Relaxed point defects in CuIn2PS2 (I-4m2)

Each is one defect in a periodic cell, named by the atoms that it adds and removes. Nearby atoms may have rearranged, and its site needn't be the most stable one. Unless it was free, the lattice is the bulk crystal's, which may come from another functional.

One Cu vacancy (Cu24In50P25S50, charge -1), relaxed in r2SCAN:
149
Lattice="-10.0982 -10.0982 -8.3532 -10.0982 10.0982 -8.3532 10.0982 -10.0982 -8.3532" pbc="T T T"
In -8.078 -12.074 -22.434
In -8.078 -8.118 -22.435
P -6.071 -12.122 -20.882
P -10.099 -8.079 -20.904
P -6.071 -8.072 -20.882
In -6.058 -14.134 -19.366
In -6.062 -10.097 -19.375
In -10.099 -6.075 -19.379
In -6.059 -6.059 -19.366
S -4.04 -14.137 -17.873
S -8.083 -10.097 -17.881
S -4.041 -10.097 -17.877
S -12.115 -6.058 -17.876
S -8.082 -6.058 -17.877
S -4.041 -6.058 -17.873
S -16.154 -2.017 -17.874
S -12.117 -2.019 -17.876
S -8.081 -2.019 -17.876
S -4.044 -2.014 -17.872
Cu -4.04 -12.117 -16.706
Cu 0 -12.111 -16.703
Cu -8.081 -8.08 -16.706
Cu -4.04 -8.079 -16.706
Cu -0.001 -8.085 -16.703
Cu -12.117 -4.039 -16.705
Cu -8.08 -4.039 -16.705
Cu -4.038 -4.036 -16.706
Cu -16.148 0 -16.672
Cu -4.052 -0.001 -16.659
S -18.138 0.002 -15.553
S -2.02 -16.154 -15.533
S -6.06 -12.115 -15.53
S -2.02 -12.116 -15.532
S -10.099 -8.082 -15.524
S -6.06 -8.08 -15.53
S -2.02 -8.078 -15.531
S -14.137 -4.038 -15.533
S -10.099 -4.04 -15.528
S -6.06 -4.039 -15.533
S -2.021 -4.04 -15.531
S -14.116 0.002 -15.528
S -10.099 0.002 -15.529
S -6.085 0.001 -15.525
S -2.059 0.001 -15.55
In -2.022 -1.978 -14.079
In -2.022 1.98 -14.081
In -2.022 -14.147 -14.046
In 2.02 -14.146 -14.046
In -6.076 -10.097 -14.029
In -2.025 -10.097 -14.04
In 2.024 -10.096 -14.04
In -14.136 -6.057 -14.04
In -10.099 -6.062 -14.03
In -6.062 -6.058 -14.04
In -2.022 -6.048 -14.045
In 2.02 -6.047 -14.045
In -14.147 -2.017 -14.039
In -10.1 -2.019 -14.039
In -6.052 -2.019 -14.037
In -14.147 2.021 -14.038
In -10.099 2.023 -14.038
In -6.053 2.022 -14.037
P 0 -2.018 -12.55
P -4.04 -14.135 -12.527
P -0.001 -14.14 -12.53
P 4.037 -14.134 -12.527
P -8.079 -10.097 -12.503
P -4.043 -10.097 -12.526
P -0.001 -10.097 -12.528
P 4.042 -10.096 -12.526
P -12.124 -6.07 -12.523
P -8.074 -6.07 -12.524
P -4.039 -6.06 -12.527
P -0.001 -6.054 -12.529
P 4.038 -6.059 -12.527
P -12.122 -2.02 -12.526
P -8.078 -2.02 -12.526
P -4.03 -2.024 -12.528
P -12.121 2.025 -12.525
P -8.078 2.026 -12.524
P -4.03 2.025 -12.529
In -4.049 -12.118 -11.009
In -0.001 -12.122 -11.015
In 4.048 -12.116 -11.008
In -12.077 -8.077 -10.969
In -8.12 -8.077 -10.971
In -4.048 -8.077 -11.009
In 0 -8.073 -11.015
In 4.049 -8.076 -11.007
In -12.118 -4.048 -11.014
In -8.079 -4.048 -11.014
In -4.039 -4.037 -11.012
In 0 -4.022 -11.025
In -12.119 0.002 -11.014
In -8.078 0.002 -11.013
In -4.036 0.001 -11.021
In 0 0.001 -11.036
In -4.04 4.039 -11.013
In -12.117 4.052 -11.012
In -8.081 4.052 -11.012
S -6.056 -8.079 -9.521
S -2.018 -8.078 -9.523
S 2.018 -8.078 -9.523
S 6.056 -8.082 -9.519
S -10.098 -8.044 -9.499
S -10.099 -4.018 -9.524
S -6.058 -4.038 -9.52
S -2.017 -4.038 -9.523
S 2.017 -4.038 -9.523
S -10.099 0.001 -9.522
S -6.058 0.001 -9.524
S -2.015 0.001 -9.528
S -10.099 4.022 -9.522
S -6.058 4.041 -9.52
S -10.099 8.045 -9.497
Cu -2.013 -10.098 -8.356
Cu 2.011 -10.098 -8.356
Cu -6.061 -6.061 -8.353
Cu -2.019 -6.058 -8.352
Cu 2.018 -6.058 -8.352
Cu 6.06 -6.062 -8.353
Cu -10.097 -6.047 -8.385
Cu -6.059 -2.019 -8.353
Cu -2.018 -2.018 -8.352
Cu 2.017 -2.018 -8.352
Cu -6.059 2.019 -8.353
Cu -2.018 2.019 -8.352
Cu -10.1 6.049 -8.375
Cu -6.061 6.062 -8.353
S -8.08 -6.055 -7.18
S -4.039 -6.057 -7.18
S 0 -6.055 -7.174
S 4.038 -6.057 -7.179
S -8.079 -2.017 -7.179
S -4.039 -2.016 -7.177
S 0 -2.014 -7.171
S -8.079 2.021 -7.178
S -4.039 2.019 -7.177
S -8.079 6.059 -7.178
In -4.037 -4.038 -5.687
In -0.001 -4.034 -5.676
In 4.035 -4.038 -5.686
In -4.024 0.001 -5.675
In -0.001 0.001 -5.663
P -2.026 -4.024 -4.169
P 2.023 -4.024 -4.169
P -2.021 0.001 -4.15
In -1.979 -2.018 -2.615
In 1.977 -2.018 -2.616

P in place of one S atom (Cu25In50P26S49, charge -1), relaxed in r2SCAN:
150
Lattice="-10.0982 -10.0982 -8.3532 -10.0982 10.0982 -8.3532 10.0982 -10.0982 -8.3532" pbc="T T T"
In -8.079 -8.079 -22.389
P -6.048 -12.131 -20.897
P -10.098 -8.078 -20.87
P -6.051 -8.078 -20.886
In -6.046 -10.112 -19.383
In -14.148 -6.045 -19.383
In -6.045 -6.045 -19.383
In -10.098 -10.091 -19.338
In -10.097 -6.065 -19.339
S -4.043 -14.132 -17.866
S -8.048 -10.107 -17.894
S -4.032 -10.096 -17.878
S -4.032 -6.061 -17.878
S -12.146 -6.05 -17.894
S -8.047 -6.05 -17.892
S -16.15 -2.025 -17.867
S -12.12 -2.018 -17.881
S -8.073 -2.018 -17.881
S -4.043 -2.025 -17.867
Cu -4.041 -12.113 -16.702
Cu 0 -12.114 -16.704
Cu -12.111 -8.076 -16.682
Cu -8.086 -8.076 -16.687
Cu -4.031 -8.079 -16.706
Cu -12.111 -4.039 -16.708
Cu -8.084 -4.04 -16.711
Cu -4.041 -4.045 -16.703
Cu 0 -4.044 -16.704
P -10.097 -8.079 -15.694
S -2.019 -16.158 -15.531
S -6.063 -12.106 -15.537
S -2.019 -12.116 -15.531
S -6.04 -8.078 -15.537
S -2.014 -8.078 -15.53
S -14.133 -4.051 -15.537
S -6.063 -4.05 -15.537
S -10.099 -4.023 -15.531
S -2.019 -4.041 -15.531
S -18.177 0.001 -15.531
S -14.136 -0.003 -15.538
S -10.098 0.004 -15.535
S -6.06 -0.002 -15.539
S -2.018 0.001 -15.531
In -10.097 -9.998 -14.138
In -10.098 -6.161 -14.138
In -14.124 -2.032 -14.054
In -6.071 -2.031 -14.054
In -14.135 2.019 -14.051
In -6.061 2.02 -14.052
In -2.016 -14.139 -14.04
In 2.019 -14.139 -14.04
In -6.094 -10.088 -14.033
In -2.026 -10.098 -14.038
In 2.028 -10.098 -14.038
In -14.102 -6.069 -14.033
In -6.095 -6.068 -14.032
In -2.026 -6.059 -14.038
In 2.027 -6.059 -14.038
In -10.098 -2.03 -14.05
In -2.016 -2.019 -14.04
In 2.018 -2.019 -14.039
In -10.098 2.019 -14.046
In -2.018 2.02 -14.035
P -4.049 -14.124 -12.544
P 0.002 -14.147 -12.52
P 4.051 -14.124 -12.544
P -8.11 -10.112 -12.526
P -4.05 -10.094 -12.533
P 0.001 -10.1 -12.528
P 4.052 -10.094 -12.533
P -4.051 -6.063 -12.533
P 0 -6.057 -12.528
P 4.051 -6.064 -12.533
P -12.085 -6.047 -12.526
P -8.112 -6.046 -12.526
P -12.114 -2.023 -12.526
P -8.081 -2.022 -12.526
P -4.049 -2.033 -12.544
P 0.001 -2.009 -12.52
P -12.117 2.019 -12.531
P -8.079 2.02 -12.531
P -4.047 2.02 -12.534
In -8.074 -12.108 -11.009
In -4.042 -12.111 -11.015
In 0.001 -12.122 -11.011
In 4.046 -12.111 -11.015
In -12.111 -8.08 -11.037
In -8.083 -8.079 -11.037
In -4.045 -8.079 -11.012
In 0.001 -8.078 -11.013
In 4.048 -8.079 -11.012
In -12.119 -4.05 -11.01
In -8.075 -4.049 -11.01
In -4.043 -4.046 -11.015
In 0.001 -4.035 -11.011
In 4.045 -4.046 -11.015
In -12.116 -0.003 -11.017
In -8.079 -0.002 -11.017
In -4.051 -0.014 -11.03
In -12.115 4.041 -11.017
In -8.078 4.042 -11.017
S -10.097 -8.079 -9.525
S -6.064 -8.079 -9.525
S -2.02 -8.078 -9.526
S 2.022 -8.079 -9.526
S 6.067 -8.079 -9.525
S -10.097 -4.034 -9.515
S -6.053 -4.034 -9.513
S -2.023 -4.041 -9.528
S 2.025 -4.041 -9.527
S -10.097 0.002 -9.523
S -6.065 0.002 -9.525
S -2.049 -0.008 -9.541
S -10.097 4.037 -9.523
S -6.064 4.037 -9.525
S -10.097 8.073 -9.515
Cu -6.06 -10.098 -8.355
Cu -2.019 -10.099 -8.357
Cu 2.018 -10.099 -8.357
Cu 6.061 -10.098 -8.355
Cu -10.098 -6.06 -8.355
Cu -6.061 -6.06 -8.355
Cu -2.018 -6.059 -8.357
Cu 2.018 -6.059 -8.357
Cu 6.061 -6.06 -8.355
Cu -2.013 -2.021 -8.354
Cu 2.014 -2.02 -8.356
Cu -10.098 2.02 -8.353
Cu -6.065 2.02 -8.352
Cu -6.058 -2.014 -8.349
Cu -6.058 6.053 -8.349
S -8.079 -6.06 -7.178
S -4.038 -6.057 -7.185
S 0 -6.065 -7.182
S 4.038 -6.056 -7.185
S -8.079 -2.018 -7.178
S -4.035 -2.009 -7.184
S -0.001 -2.037 -7.177
S -8.083 2.02 -7.177
S -4.055 2.02 -7.185
S -8.079 6.058 -7.177
In -4.025 -4.028 -5.701
In 0.002 -4.031 -5.697
In 4.028 -4.027 -5.701
In -4.003 0.009 -5.68
P -2.015 -4.037 -4.173
P 2.018 -4.036 -4.173
P -1.986 -0.014 -4.174
In -2.02 -2.011 -2.657
Cu 0 0 -0.002
